Relaxed crystal structures

V12Al3C8 (P63/mcm), relaxed in r2SCAN:
{"group": "P6_3/mcm", "cell": {"a": 5.035, "c": 22.597}, "sites": [["V", "4e", 0, 0, 0.1527], ["V", "8h", "1/3", "2/3", 0.1561], ["V", "12k", 0.3551, 0, 0.0545], ["Al", "6g", 0.3289, 0, 0.25], ["C", "4d", "1/3", "2/3", 0], ["C", "12k", 0.3332, 0, 0.6065]]}

VSe (Pnma), no spin, relaxed in r2SCAN:
{"group": "Pnma", "cell": {"a": 6.36, "b": 3.365, "c": 5.957}, "sites": [["V", "4c", 0.0193, 0.25, 0.1664], ["Se", "4c", 0.2068, 0.25, 0.5719]]}

V12Al3C8 (P63/mcm), relaxed in PBEsol:
{"group": "P6_3/mcm", "cell": {"a": 5.007, "c": 22.468}, "sites": [["V", "4e", 0, 0, 0.1528], ["V", "8h", "1/3", "2/3", 0.1558], ["V", "12k", 0.3538, 0, 0.0546], ["Al", "6g", 0.3295, 0, 0.25], ["C", "4d", "1/3", "2/3", 0], ["C", "12k", 0.3327, 0, 0.6063]]}
